Relaxed surfaces of AsAgCu2Te4 (I-42m)

Miller indices refer to the conventional cell with roughly a = 6.2 Å, c = 11.9 Å. A slab's termination, or an adsorbate's site, needn't be the most stable one. Unless it was free, the lattice is the bulk crystal's, which may come from another functional.

A (112) slab (3 Ag, 3 As, 6 Cu and 12 Te atoms), relaxed in RPBE with the first 8 atoms held:
24
Lattice="7.5175 0 0 0 8.9073 0 0 0 22.5629" pbc="T T F"
Te 0.898 2.162 10.788
Te 0.898 6.745 10.788
Te 4.94 4.454 10.916
Te 4.864 0 11.02
As 2.24 0 11.775
Cu 5.999 2.227 11.775
Ag 2.24 4.454 11.775
Cu 5.999 6.68 11.775
Te 3.561 2.341 7.228
Te 3.561 6.567 7.228
Te 0.128 0 7.317
Te 7.484 4.454 7.41
Ag 4.965 0 8.112
Cu 1.117 2.224 8.163
As 4.871 4.454 8.211
Cu 1.117 6.683 8.163
Te 5.835 2.383 14.402
Te 5.835 6.524 14.402
Te 2.331 0 14.628
Te 2.026 4.454 14.641
Cu 3.34 2.307 14.871
Cu 3.34 6.6 14.871
Ag 7.12 0 14.963
As 7.03 4.454 15.628

A (112) slab with O added as an adsorbate (3 Ag, 3 As, 6 Cu, 1 O and 12 Te atoms), relaxed in RPBE with the first 16 atoms held:
25
Lattice="7.5175 0 0 0 8.9073 0 0 0 22.5629" pbc="T T F"
As 7.03 4.454 5.685
Ag 7.12 0 6.35
Cu 3.34 2.307 6.442
Cu 3.34 6.6 6.442
Te 2.331 0 6.685
Te 2.026 4.454 6.672
Te 5.835 2.383 6.911
Te 5.835 6.524 6.911
As 2.24 0 9.538
Cu 5.999 2.227 9.538
Ag 2.24 4.454 9.538
Cu 5.999 6.68 9.538
Te 4.864 0 10.293
Te 4.94 4.454 10.397
Te 0.898 2.162 10.525
Te 0.898 6.745 10.525
As 4.874 4.01 13.032
Cu 1.402 6.272 13.029
Cu 0.601 1.96 13.055
Ag 4.589 8.623 13.077
O 6.934 0.347 13.631
Te 7.397 4.289 13.799
Te 3.758 6.135 14.127
Te 2.619 1.04 14.669
Te 0.556 8.139 14.723

A (112) slab with O added as an adsorbate (3 Ag, 3 As, 6 Cu, 1 O and 12 Te atoms), relaxed in RPBE with the first 16 atoms held:
25
Lattice="7.5175 0 0 0 8.9073 0 0 0 22.5629" pbc="T T F"
As 7.03 4.454 5.685
Ag 7.12 0 6.35
Cu 3.34 2.307 6.442
Cu 3.34 6.6 6.442
Te 2.331 0 6.685
Te 2.026 4.454 6.672
Te 5.835 2.383 6.911
Te 5.835 6.524 6.911
As 2.24 0 9.538
Cu 5.999 2.227 9.538
Ag 2.24 4.454 9.538
Cu 5.999 6.68 9.538
Te 4.864 0 10.293
Te 4.94 4.454 10.397
Te 0.898 2.162 10.525
Te 0.898 6.745 10.525
Ag 4.089 8.37 12.898
Cu 1.018 2.179 13.074
As 5.169 4.294 13.106
Cu 1.423 6.675 13.085
O 4.77 2.693 13.551
Te 0.247 4.506 13.864
Te 3.658 6.074 14.388
Te 0.664 8.806 14.358
Te 3.002 1.441 14.615

A (112) slab with O added as an adsorbate (3 Ag, 3 As, 6 Cu, 1 O and 12 Te atoms), relaxed in RPBE with the first 16 atoms held:
25
Lattice="7.5175 0 0 0 8.9073 0 0 0 22.5629" pbc="T T F"
Te 3.561 2.341 5.978
Te 3.561 6.567 5.978
Te 0.128 0 6.067
Te 7.484 4.454 6.16
Ag 4.965 0 6.862
Cu 1.117 2.224 6.913
Cu 1.117 6.683 6.913
As 4.871 4.454 6.961
Te 0.898 2.162 9.538
Te 0.898 6.745 9.538
Te 4.94 4.454 9.666
Te 4.864 0 9.77
As 2.24 0 10.525
Cu 5.999 2.227 10.525
Ag 2.24 4.454 10.525
Cu 5.999 6.68 10.525
Te 5.826 2.294 13.126
Te 5.828 6.615 13.125
Te 2.31 0.001 13.412
Te 2.205 4.455 13.386
Cu 3.374 2.264 13.656
Cu 3.377 6.646 13.657
Ag 7.13 0.002 13.825
As 7.091 4.454 14.308
O 6.955 4.453 15.951

A (112) slab (3 Ag, 3 As, 6 Cu and 12 Te atoms), relaxed in RPBE with the first 16 atoms held:
24
Lattice="7.5175 0 0 0 8.9073 0 0 0 22.5629" pbc="T T F"
As 7.03 4.454 5.685
Ag 7.12 0 6.35
Cu 3.34 2.307 6.442
Cu 3.34 6.6 6.442
Te 2.331 0 6.685
Te 2.026 4.454 6.672
Te 5.835 2.383 6.911
Te 5.835 6.524 6.911
As 2.24 0 9.538
Cu 5.999 2.227 9.538
Ag 2.24 4.454 9.538
Cu 5.999 6.68 9.538
Te 4.864 0 10.293
Te 4.94 4.454 10.397
Te 0.898 2.162 10.525
Te 0.898 6.745 10.525
Ag 4.077 8.803 12.941
Cu 0.934 2.133 13.092
As 4.954 4.157 13.054
Cu 1.372 6.602 13.097
Te 0.008 4.454 13.77
Te 3.772 6.254 14.129
Te 0.464 8.728 14.319
Te 2.725 1.379 14.853
